Relaxed structures from a DFT study of interstitial F at the Σ7 (321)[-111] symmetric tilt grain boundary in CsCl-type RuAl

They can include metastable forms and reference structures, such as a clean host or a free molecule. Learned potentials proposed many of the starting structures, and made any amorphous part.

A periodic cell (Al90FRu90), relaxed in r2SCAN with the first 24 atoms held:
181
Lattice="8.6113 -6.4441 0 6.889 6.4441 0 0 0 24.3946" pbc="T T T"
Ru 3.424 -1.049 1.202
Ru 8.591 -1.049 1.202
Ru 13.757 -1.049 1.202
Al 6.037 -1.088 1.291
Al 11.203 -1.088 1.291
Al 7.759 5.356 1.291
Al 5.936 -0.895 22.916
Al 11.103 -0.895 22.916
Al 7.659 5.549 22.916
Ru 3.324 -0.909 22.984
Ru 8.491 -0.909 22.984
Ru 13.658 -0.909 22.984
Al 4.276 -3.051 24.081
Al 9.443 -3.051 24.081
Al 5.999 3.393 24.081
Ru 6.864 -3.088 24.207
Ru 12.03 -3.088 24.207
Ru 8.586 3.356 24.207
Al 7.646 -5.486 24.324
Al 4.201 0.958 24.324
Al 9.368 0.958 24.324
Ru 1.652 1.001 24.379
Ru 6.818 1.001 24.379
Ru 11.985 1.001 24.379
Ru 8.746 -5.122 2.066
Ru 5.305 1.32 2.067
Ru 10.473 1.322 2.068
Al 2.755 1.318 2.17
Al 7.923 1.317 2.174
Al 13.088 1.319 2.173
Ru 5.083 -2.871 2.698
Ru 10.25 -2.871 2.695
Ru 6.806 3.57 2.696
Al 7.672 -2.841 2.752
Al 4.227 3.602 2.751
Al 9.394 3.601 2.75
Ru 1.725 -0.533 3.605
Al 4.321 -0.532 3.623
Ru 6.892 -0.532 3.61
Al 9.487 -0.532 3.623
Ru 12.058 -0.531 3.611
Al 14.652 -0.531 3.618
Ru 6.937 -4.645 4.447
Ru 3.492 1.795 4.439
Ru 8.663 1.796 4.447
Al 9.526 -4.659 4.463
Al 6.083 1.785 4.468
Al 11.253 1.784 4.473
Al 6 -2.374 5.149
Al 11.165 -2.371 5.139
Al 7.722 4.072 5.143
Ru 3.434 -2.368 5.16
Ru 8.599 -2.365 5.162
Ru 5.156 4.082 5.157
Al 2.59 -0.064 5.98
Ru 5.182 -0.061 5.995
Al 7.763 -0.06 5.992
Ru 10.345 -0.057 5.999
Al 12.931 -0.052 5.993
Ru 6.897 6.385 5.985
Al 7.793 -4.191 6.837
Ru 10.363 -4.189 6.812
Ru 12.088 2.25 6.834
Al 4.346 2.255 6.813
Ru 6.925 2.25 6.822
Al 9.523 2.256 6.844
Al 4.295 -1.9 7.538
Al 9.458 -1.894 7.544
Ru 12.049 -1.895 7.536
Ru 8.604 4.53 7.548
Al 6.015 4.551 7.534
Ru 6.886 -1.906 7.552
Al 0.866 0.403 8.337
Ru 3.451 0.401 8.347
Al 6.032 0.392 8.382
Ru 8.62 0.416 8.378
Al 11.192 0.394 8.386
Ru 13.785 0.415 8.386
Al 6.129 -3.706 9.221
Al 11.272 -3.694 9.168
Ru 5.221 2.735 9.203
Al 7.832 2.743 9.225
Ru 8.684 -3.721 9.254
Ru 10.421 2.741 9.271
Ru 5.114 -1.489 9.948
Al 7.66 -1.465 9.885
Al 2.504 -1.443 9.867
Al 12.828 -1.435 9.873
Ru 6.852 5.028 9.92
Ru 10.245 -1.462 9.95
Al 4.351 0.907 10.616
Al 7.772 -5.487 10.718
Ru 1.758 0.972 10.727
Al 9.518 0.965 10.703
Ru 6.967 0.938 10.783
Ru 12.105 1.004 10.789
Ru 11.905 -3.246 11.649
Al 6.12 3.205 11.564
Al 9.42 -3.302 11.957
Ru 6.866 -3.32 12.064
Ru 3.426 -0.887 12.102
Al 6.036 -0.905 12.127
Ru 8.609 -0.9 12.127
Al 11.231 -0.897 12.106
Ru 13.794 -0.915 12.141
Ru 8.59 3.113 12.095
Al 11.185 3.146 12.055
Al 7.783 5.549 12.118
F 4.934 2.513 12.952
Ru 1.821 1.129 13.347
Ru 6.979 1.042 13.436
Ru 12.127 1.047 13.405
Al 7.807 -5.39 13.501
Al 9.536 1.024 13.508
Al 4.329 0.857 13.634
Ru 5.096 -1.445 14.289
Ru 10.258 -1.398 14.266
Al 2.471 -1.324 14.345
Ru 6.772 5.057 14.287
Al 7.636 -1.351 14.351
Al 12.811 -1.321 14.406
Ru 8.708 -3.596 14.935
Ru 10.438 2.842 14.929
Al 6.147 -3.643 14.994
Al 7.903 2.835 14.963
Al 11.28 -3.63 15.091
Ru 5.337 2.829 15.176
Al 6.036 0.444 15.85
Al 0.867 0.514 15.808
Ru 8.625 0.511 15.834
Al 11.195 0.503 15.827
Ru 13.796 0.528 15.841
Ru 3.45 0.517 15.876
Al 4.276 -1.789 16.701
Ru 6.873 -1.808 16.668
Al 9.445 -1.791 16.691
Ru 12.032 -1.788 16.692
Al 6.007 4.696 16.736
Ru 8.589 4.65 16.658
Al 7.776 -4.072 17.386
Ru 10.329 -4.09 17.418
Ru 6.901 2.358 17.391
Al 9.502 2.37 17.377
Ru 12.064 2.36 17.387
Al 4.31 2.372 17.458
Ru 8.61 -6.365 18.229
Al 2.574 0.058 18.242
Ru 5.162 0.058 18.237
Al 7.747 0.061 18.226
Ru 10.326 0.065 18.219
Al 12.913 0.074 18.229
Ru 3.405 -2.243 19.064
Al 5.976 -2.245 19.057
Ru 8.572 -2.237 19.064
Al 11.142 -2.245 19.067
Ru 5.131 4.216 19.087
Al 7.701 4.203 19.055
Ru 6.886 -4.514 19.785
Al 9.473 -4.526 19.793
Ru 3.439 1.923 19.806
Al 6.034 1.915 19.777
Ru 8.61 1.928 19.782
Al 11.2 1.913 19.772
Ru 1.69 -0.39 20.608
Al 4.283 -0.374 20.608
Ru 6.859 -0.388 20.603
Al 9.451 -0.369 20.602
Ru 12.022 -0.386 20.604
Al 14.619 -0.362 20.608
Ru 5.066 -2.701 21.48
Al 7.634 -2.711 21.461
Ru 10.232 -2.697 21.485
Al 4.186 3.732 21.471
Ru 6.788 3.744 21.478
Al 9.357 3.733 21.462
Al 2.63 1.486 22.112
Al 7.801 1.487 22.102
Al 12.967 1.487 22.103
Ru 8.639 -4.946 22.187
Ru 5.2 1.496 22.185
Ru 10.367 1.496 22.183

A periodic cell (Al90FRu90), relaxed in r2SCAN with the first 24 atoms held:
181
Lattice="8.6113 -6.4441 0 6.889 6.4441 0 0 0 24.3946" pbc="T T T"
Ru 3.424 -1.049 1.202
Ru 8.591 -1.049 1.202
Ru 13.757 -1.049 1.202
Al 6.037 -1.088 1.291
Al 11.203 -1.088 1.291
Al 7.759 5.356 1.291
Al 5.936 -0.895 22.916
Al 11.103 -0.895 22.916
Al 7.659 5.549 22.916
Ru 3.324 -0.909 22.984
Ru 8.491 -0.909 22.984
Ru 13.658 -0.909 22.984
Al 4.276 -3.051 24.081
Al 9.443 -3.051 24.081
Al 5.999 3.393 24.081
Ru 6.864 -3.088 24.207
Ru 12.03 -3.088 24.207
Ru 8.586 3.356 24.207
Al 7.646 -5.486 24.324
Al 4.201 0.958 24.324
Al 9.368 0.958 24.324
Ru 1.652 1.001 24.379
Ru 6.818 1.001 24.379
Ru 11.985 1.001 24.379
Ru 8.755 -5.119 2.062
Ru 5.318 1.322 2.066
Ru 10.484 1.327 2.065
Al 2.763 1.32 2.166
Al 7.934 1.322 2.176
Al 13.098 1.324 2.174
Ru 5.095 -2.87 2.705
Ru 10.262 -2.868 2.696
Al 4.236 3.604 2.742
Ru 6.817 3.572 2.704
Al 7.683 -2.839 2.753
Al 9.405 3.606 2.753
Ru 1.74 -0.531 3.606
Al 4.335 -0.532 3.623
Ru 6.908 -0.529 3.61
Al 9.504 -0.526 3.626
Ru 12.073 -0.527 3.609
Al 14.672 -0.52 3.622
Ru 6.957 -4.639 4.448
Ru 3.511 1.798 4.429
Al 9.546 -4.653 4.455
Al 6.107 1.787 4.475
Ru 8.682 1.803 4.453
Al 11.273 1.786 4.478
Al 11.188 -2.37 5.145
Ru 5.179 4.09 5.142
Ru 3.453 -2.366 5.164
Al 6.022 -2.37 5.156
Ru 8.622 -2.36 5.162
Al 7.745 4.077 5.155
Al 2.621 -0.061 5.98
Ru 5.209 -0.062 5.99
Al 7.792 -0.058 5.995
Ru 10.375 -0.054 6.005
Al 12.96 -0.047 5.992
Ru 6.936 6.404 5.996
Al 7.825 -4.179 6.841
Ru 10.38 -4.198 6.809
Al 4.361 2.26 6.779
Ru 6.951 2.25 6.84
Al 9.55 2.26 6.849
Ru 12.115 2.252 6.84
Al 4.328 -1.892 7.537
Al 9.498 -1.892 7.545
Ru 12.085 -1.892 7.537
Al 6.058 4.595 7.5
Ru 6.926 -1.908 7.561
Ru 8.639 4.548 7.567
Al 6.076 0.342 8.378
Al 0.903 0.407 8.419
Ru 3.487 0.417 8.352
Ru 8.661 0.41 8.389
Al 11.23 0.395 8.397
Ru 13.832 0.433 8.381
Al 11.314 -3.714 9.122
Ru 5.379 2.729 9.055
Al 6.183 -3.711 9.221
Ru 8.739 -3.688 9.271
Ru 10.468 2.745 9.274
Al 7.941 2.756 9.252
Al 12.86 -1.399 9.835
Al 2.519 -1.421 9.899
Al 7.691 -1.437 9.903
Ru 5.144 -1.522 9.957
Ru 10.314 -1.493 9.985
Ru 6.816 4.962 9.954
Al 4.382 0.794 10.586
Al 7.845 -5.459 10.707
Al 9.563 0.949 10.703
Ru 7.001 1.004 10.784
Ru 12.158 1.01 10.8
Ru 1.857 1.074 10.864
F 4.861 2.508 11.272
Al 11.183 3.153 12.024
Ru 6.863 -3.315 12.089
Al 9.415 -3.292 12.078
Al 6.038 -0.899 12.116
Ru 8.604 -0.886 12.145
Al 11.21 -0.852 12.136
Ru 13.77 -0.884 12.108
Ru 8.591 3.119 12.062
Al 7.772 5.555 12.119
Ru 3.425 -0.885 12.153
Ru 11.871 -3.186 12.568
Al 6.114 3.251 12.589
Ru 6.93 1 13.434
Ru 12.073 1.081 13.423
Al 7.741 -5.413 13.497
Ru 1.72 1.034 13.48
Al 9.482 1.054 13.516
Al 4.307 0.99 13.599
Ru 5.06 -1.397 14.295
Ru 10.194 -1.377 14.286
Ru 6.803 5.106 14.313
Al 7.604 -1.371 14.364
Al 12.777 -1.35 14.354
Al 2.45 -1.345 14.377
Ru 8.657 -3.621 14.945
Ru 10.39 2.843 14.941
Al 6.096 -3.621 15.003
Ru 5.189 2.828 15
Al 7.794 2.825 14.997
Al 11.237 -3.613 15.053
Al 5.992 0.5 15.845
Ru 8.583 0.519 15.846
Al 11.154 0.501 15.833
Ru 13.746 0.514 15.831
Al 0.825 0.51 15.88
Ru 3.411 0.503 15.876
Al 4.245 -1.794 16.699
Ru 6.837 -1.798 16.675
Al 9.41 -1.789 16.688
Ru 12.002 -1.786 16.682
Ru 8.553 4.638 16.677
Al 5.964 4.654 16.693
Al 7.745 -4.078 17.383
Ru 10.311 -4.08 17.414
Al 4.297 2.37 17.411
Ru 6.873 2.361 17.406
Al 9.474 2.371 17.383
Ru 12.036 2.359 17.393
Ru 8.57 -6.381 18.235
Al 2.543 0.059 18.241
Ru 5.133 0.063 18.23
Al 7.717 0.063 18.229
Ru 10.297 0.066 18.223
Al 12.884 0.07 18.225
Ru 3.386 -2.242 19.067
Al 5.955 -2.245 19.06
Ru 8.551 -2.239 19.061
Al 11.122 -2.241 19.065
Ru 5.109 4.208 19.066
Al 7.678 4.202 19.066
Ru 6.869 -4.517 19.785
Al 9.455 -4.53 19.784
Ru 3.422 1.924 19.793
Al 6.012 1.915 19.782
Ru 8.594 1.925 19.786
Al 11.182 1.913 19.776
Ru 1.675 -0.389 20.608
Al 4.268 -0.371 20.606
Ru 6.843 -0.388 20.604
Al 9.435 -0.371 20.604
Ru 12.009 -0.388 20.602
Al 14.6 -0.37 20.609
Ru 5.056 -2.698 21.48
Al 7.623 -2.711 21.461
Ru 10.221 -2.697 21.481
Al 4.179 3.733 21.46
Ru 6.778 3.744 21.481
Al 9.346 3.732 21.463
Al 2.623 1.487 22.107
Al 7.792 1.485 22.103
Al 12.958 1.486 22.103
Ru 8.632 -4.947 22.184
Ru 5.19 1.496 22.184
Ru 10.357 1.497 22.182

A periodic cell (Al90FRu90), relaxed in r2SCAN with the first 24 atoms held:
181
Lattice="8.6113 -6.4441 0 6.889 6.4441 0 0 0 24.3946" pbc="T T T"
Ru 3.424 -1.049 1.202
Ru 8.591 -1.049 1.202
Ru 13.757 -1.049 1.202
Al 6.037 -1.088 1.291
Al 11.203 -1.088 1.291
Al 7.759 5.356 1.291
Al 5.936 -0.895 22.916
Al 11.103 -0.895 22.916
Al 7.659 5.549 22.916
Ru 3.324 -0.909 22.984
Ru 8.491 -0.909 22.984
Ru 13.658 -0.909 22.984
Al 4.276 -3.051 24.081
Al 9.443 -3.051 24.081
Al 5.999 3.393 24.081
Ru 6.864 -3.088 24.207
Ru 12.03 -3.088 24.207
Ru 8.586 3.356 24.207
Al 7.646 -5.486 24.324
Al 4.201 0.958 24.324
Al 9.368 0.958 24.324
Ru 1.652 1.001 24.379
Ru 6.818 1.001 24.379
Ru 11.985 1.001 24.379
Ru 8.756 -5.159 2.072
Ru 5.313 1.284 2.074
Ru 10.479 1.284 2.075
Al 2.762 1.28 2.18
Al 7.929 1.279 2.182
Al 13.095 1.281 2.179
Ru 5.11 -2.909 2.687
Al 7.696 -2.875 2.74
Ru 10.277 -2.91 2.684
Ru 6.833 3.533 2.685
Al 4.251 3.568 2.738
Al 9.418 3.567 2.738
Ru 1.749 -0.584 3.611
Al 4.343 -0.588 3.623
Ru 6.916 -0.583 3.615
Al 9.51 -0.588 3.623
Ru 12.083 -0.583 3.613
Al 14.676 -0.588 3.619
Ru 6.973 -4.705 4.441
Ru 3.531 1.736 4.443
Ru 8.7 1.737 4.446
Al 9.562 -4.718 4.465
Al 6.12 1.725 4.468
Al 11.287 1.726 4.471
Al 6.034 -2.439 5.147
Al 11.197 -2.44 5.136
Al 7.755 4.005 5.138
Ru 3.468 -2.434 5.16
Ru 8.635 -2.432 5.16
Ru 5.189 4.011 5.156
Al 2.632 -0.139 5.985
Ru 5.22 -0.135 5.997
Al 7.802 -0.141 5.994
Ru 10.385 -0.135 5.996
Al 12.968 -0.132 5.988
Ru 6.939 6.306 5.989
Al 7.837 -4.274 6.816
Ru 10.412 -4.278 6.817
Al 4.399 2.171 6.825
Ru 6.976 2.165 6.822
Al 9.569 2.17 6.835
Ru 12.135 2.169 6.828
Ru 12.09 -1.992 7.534
Ru 8.649 4.441 7.548
Al 6.059 4.454 7.539
Al 4.343 -1.993 7.553
Ru 6.931 -2.001 7.559
Al 9.508 -1.988 7.553
Al 0.921 0.294 8.36
Ru 3.513 0.301 8.353
Al 6.099 0.292 8.377
Ru 8.683 0.314 8.37
Al 11.259 0.302 8.379
Ru 13.844 0.316 8.364
Al 6.16 -3.812 9.229
Ru 8.716 -3.838 9.211
Al 11.329 -3.821 9.189
Ru 5.301 2.605 9.217
Al 7.893 2.628 9.229
Ru 10.455 2.618 9.246
Al 2.59 -1.567 9.874
Al 7.774 -1.563 9.893
Al 12.932 -1.559 9.852
Ru 6.909 4.877 9.94
Ru 5.196 -1.57 9.964
Ru 10.373 -1.566 9.955
Al 7.863 -5.647 10.699
Ru 1.862 0.79 10.734
Al 4.444 0.778 10.663
Al 9.594 0.801 10.701
Ru 7.055 0.814 10.768
Ru 12.207 0.835 10.765
Al 9.505 -3.451 11.629
Ru 3.6 2.985 11.635
Al 6.142 3.018 11.722
Al 11.275 3.007 11.787
Ru 6.951 -3.405 11.944
Ru 8.69 3.061 11.929
Al 6.131 -1.006 12.135
Al 11.255 -0.967 12.138
Al 7.819 5.423 12.121
Ru 3.505 -1.068 12.192
Ru 8.685 -1.079 12.232
Ru 13.796 -1.079 12.189
Ru 1.714 1.018 13.333
Ru 6.891 1.066 13.39
Ru 12.058 1.05 13.398
Al 7.725 -5.354 13.492
F 11.366 -2.674 13.485
Al 4.295 1.123 13.465
Al 9.433 1.147 13.457
Ru 4.991 -1.249 14.286
Ru 6.727 5.163 14.298
Al 2.377 -1.25 14.399
Al 7.531 -1.248 14.406
Ru 10.117 -1.059 14.436
Al 12.793 -1.144 14.486
Ru 8.637 -3.491 14.892
Ru 10.387 2.949 14.895
Al 6.061 -3.551 14.955
Ru 5.261 2.934 14.965
Al 7.81 2.881 14.965
Al 11.196 -3.602 15.116
Al 0.835 0.612 15.825
Ru 3.425 0.594 15.816
Al 5.993 0.598 15.84
Ru 8.592 0.601 15.84
Ru 13.782 0.643 15.865
Al 11.202 0.683 15.887
Al 9.363 -1.758 16.741
Al 4.207 -1.718 16.699
Ru 6.795 -1.727 16.673
Ru 11.96 -1.707 16.684
Al 5.936 4.745 16.716
Ru 8.523 4.71 16.669
Al 7.751 -3.983 17.39
Ru 10.303 -4.03 17.428
Al 4.292 2.443 17.382
Ru 6.865 2.432 17.388
Al 9.471 2.452 17.374
Ru 12.044 2.459 17.409
Ru 8.571 -6.314 18.224
Al 2.543 0.116 18.217
Ru 5.118 0.129 18.219
Al 7.697 0.124 18.227
Ru 10.28 0.13 18.22
Al 12.873 0.137 18.234
Ru 3.37 -2.186 19.064
Al 5.942 -2.177 19.075
Ru 8.534 -2.185 19.08
Al 11.106 -2.189 19.072
Ru 5.09 4.261 19.067
Al 7.664 4.256 19.063
Ru 6.857 -4.467 19.789
Al 9.443 -4.489 19.794
Ru 3.411 1.969 19.786
Al 6.001 1.959 19.772
Ru 8.576 1.974 19.779
Al 11.167 1.957 19.775
Ru 1.67 -0.352 20.606
Al 4.262 -0.329 20.602
Ru 6.835 -0.344 20.609
Al 9.43 -0.324 20.604
Ru 12 -0.348 20.607
Al 14.595 -0.327 20.602
Ru 5.042 -2.673 21.477
Al 7.61 -2.689 21.466
Ru 10.21 -2.671 21.479
Al 4.167 3.755 21.457
Ru 6.763 3.773 21.472
Al 9.334 3.755 21.456
Al 2.624 1.51 22.107
Al 7.792 1.514 22.107
Al 12.956 1.509 22.107
Ru 8.631 -4.929 22.189
Ru 5.188 1.518 22.186
Ru 10.355 1.519 22.186

A periodic cell (Al90FRu90), relaxed in r2SCAN with the first 24 atoms held:
181
Lattice="8.6113 -6.4441 0 6.889 6.4441 0 0 0 24.3946" pbc="T T T"
Ru 3.424 -1.049 1.202
Ru 8.591 -1.049 1.202
Ru 13.757 -1.049 1.202
Al 6.037 -1.088 1.291
Al 11.203 -1.088 1.291
Al 7.759 5.356 1.291
Al 5.936 -0.895 22.916
Al 11.103 -0.895 22.916
Al 7.659 5.549 22.916
Ru 3.324 -0.909 22.984
Ru 8.491 -0.909 22.984
Ru 13.658 -0.909 22.984
Al 4.276 -3.051 24.081
Al 9.443 -3.051 24.081
Al 5.999 3.393 24.081
Ru 6.864 -3.088 24.207
Ru 12.03 -3.088 24.207
Ru 8.586 3.356 24.207
Al 7.646 -5.486 24.324
Al 4.201 0.958 24.324
Al 9.368 0.958 24.324
Ru 1.652 1.001 24.379
Ru 6.818 1.001 24.379
Ru 11.985 1.001 24.379
Ru 8.751 -5.116 2.059
Ru 5.317 1.331 2.065
Ru 10.482 1.335 2.064
Al 2.76 1.326 2.159
Al 7.934 1.331 2.176
Al 13.095 1.328 2.174
Ru 5.089 -2.863 2.703
Ru 10.256 -2.861 2.691
Al 7.675 -2.833 2.748
Ru 6.81 3.578 2.708
Al 4.232 3.612 2.752
Al 9.399 3.612 2.759
Ru 1.734 -0.523 3.606
Al 4.329 -0.523 3.625
Ru 6.902 -0.515 3.61
Al 9.498 -0.517 3.623
Ru 12.068 -0.518 3.61
Al 14.665 -0.514 3.624
Ru 6.95 -4.625 4.446
Al 9.536 -4.641 4.443
Ru 3.498 1.804 4.419
Al 6.097 1.799 4.48
Ru 8.671 1.812 4.463
Al 11.267 1.8 4.479
Al 11.175 -2.359 5.135
Ru 3.442 -2.354 5.168
Al 6.011 -2.353 5.15
Ru 8.607 -2.348 5.152
Ru 5.173 4.1 5.157
Al 7.737 4.09 5.159
Ru 0.044 -0.02 5.991
Al 2.618 -0.049 5.992
Ru 5.202 -0.048 5.995
Al 7.78 -0.043 6.006
Ru 10.359 -0.033 6
Al 12.953 -0.022 5.991
Al 7.818 -4.161 6.844
Ru 10.359 -4.188 6.794
Al 4.31 2.259 6.754
Ru 12.111 2.282 6.838
Ru 6.929 2.267 6.882
Al 9.542 2.276 6.861
Al 4.313 -1.87 7.539
Al 9.478 -1.886 7.505
Ru 12.076 -1.875 7.531
Al 6.049 4.659 7.503
Ru 6.912 -1.903 7.564
Ru 8.623 4.558 7.573
Al 6.065 0.317 8.386
Al 0.894 0.426 8.421
Ru 3.487 0.441 8.381
Ru 8.651 0.436 8.41
Al 11.238 0.45 8.37
Ru 13.832 0.471 8.385
Ru 5.433 2.696 8.983
Al 11.246 -3.713 9.083
Al 6.173 -3.695 9.245
Ru 8.746 -3.637 9.314
Al 7.953 2.773 9.282
Ru 10.471 2.774 9.29
Al 12.837 -1.328 9.813
Al 2.49 -1.395 9.895
Al 7.618 -1.404 9.907
Ru 10.209 -1.348 9.903
Ru 5.1 -1.503 9.98
Ru 6.787 4.952 9.975
F 3.832 3.284 10.486
Al 4.412 0.879 10.643
Al 7.827 -5.444 10.718
Al 9.519 1.028 10.754
Ru 12.139 1.002 10.809
Ru 6.918 1.066 10.806
Ru 1.829 1.022 10.872
Ru 6.881 -3.321 12.121
Ru 3.44 -0.919 12.142
Al 6.074 -0.907 12.122
Ru 8.628 -0.914 12.108
Al 11.209 -0.894 12.122
Ru 13.776 -0.913 12.113
Ru 8.613 3.13 12.125
Al 11.204 3.126 12.117
Al 7.776 5.539 12.134
Al 9.463 -3.326 12.163
Al 6.073 3.161 12.467
Ru 3.416 3.191 12.653
Ru 12.092 1.034 13.429
Al 7.765 -5.447 13.507
Ru 1.756 1.008 13.494
Al 4.358 0.997 13.547
Ru 6.947 0.989 13.459
Al 9.498 1.004 13.528
Ru 5.077 -1.395 14.284
Ru 10.239 -1.403 14.299
Ru 6.804 5.053 14.308
Al 2.462 -1.379 14.369
Al 7.639 -1.379 14.356
Al 12.802 -1.373 14.379
Ru 8.668 -3.64 14.942
Ru 10.404 2.817 14.938
Al 6.105 -3.636 14.983
Ru 5.223 2.806 15.023
Al 7.821 2.802 14.995
Al 11.254 -3.642 15.092
Ru 8.601 0.496 15.849
Al 11.171 0.486 15.838
Ru 13.761 0.5 15.84
Al 0.836 0.485 15.873
Ru 3.433 0.48 15.86
Al 6.012 0.48 15.851
Al 4.257 -1.813 16.69
Ru 6.847 -1.82 16.666
Al 9.42 -1.812 16.689
Ru 12.012 -1.797 16.7
Al 5.977 4.644 16.703
Ru 8.566 4.622 16.675
Al 7.758 -4.092 17.385
Ru 10.321 -4.1 17.422
Ru 6.889 2.346 17.406
Ru 12.051 2.347 17.391
Al 4.308 2.351 17.413
Al 9.489 2.354 17.381
Ru 8.585 -6.392 18.237
Al 2.558 0.045 18.233
Ru 5.143 0.048 18.228
Al 7.726 0.045 18.227
Ru 10.308 0.051 18.225
Al 12.898 0.062 18.232
Ru 3.395 -2.254 19.063
Al 5.965 -2.255 19.058
Ru 8.559 -2.251 19.062
Al 11.128 -2.256 19.073
Ru 5.117 4.196 19.069
Al 7.688 4.191 19.067
Ru 6.878 -4.525 19.787
Al 9.463 -4.54 19.79
Ru 3.432 1.912 19.795
Al 6.021 1.904 19.781
Ru 8.603 1.915 19.784
Al 11.192 1.904 19.775
Ru 1.682 -0.398 20.606
Al 4.274 -0.382 20.606
Ru 6.849 -0.396 20.603
Al 9.44 -0.381 20.605
Ru 12.015 -0.395 20.603
Al 14.607 -0.378 20.61
Ru 5.062 -2.704 21.48
Al 7.629 -2.715 21.462
Ru 10.228 -2.704 21.485
Al 4.184 3.727 21.464
Ru 6.784 3.738 21.482
Al 9.352 3.727 21.463
Al 2.627 1.481 22.106
Al 7.796 1.48 22.102
Al 12.961 1.482 22.103
Ru 8.635 -4.952 22.185
Ru 5.194 1.491 22.183
Ru 10.361 1.491 22.181
